Relaxed surfaces of Y2ZnSe (Cmcm)

Miller indices refer to the conventional cell with roughly a = 4.0 Å, b = 22.8 Å, c = 4.2 Å. A slab's termination, or an adsorbate's site, needn't be the most stable one. Unless it was free, the lattice is the bulk crystal's, which may come from another functional.

A (010) slab (2 Se, 4 Y and 2 Zn atoms, net moment 1.5 μB), relaxed in r2SCAN:
8
Lattice="4.0564 0 0 0 4.1433 0 0 0 24.0899" pbc="T T F"
Se 0 1.036 7.502
Y 2.028 3.107 8.126
Y 0 1.036 10.476
Zn 2.028 3.107 11.185
Zn 2.028 1.036 12.905
Y 0 3.107 13.614
Y 2.028 1.036 15.964
Se 0 3.107 16.588
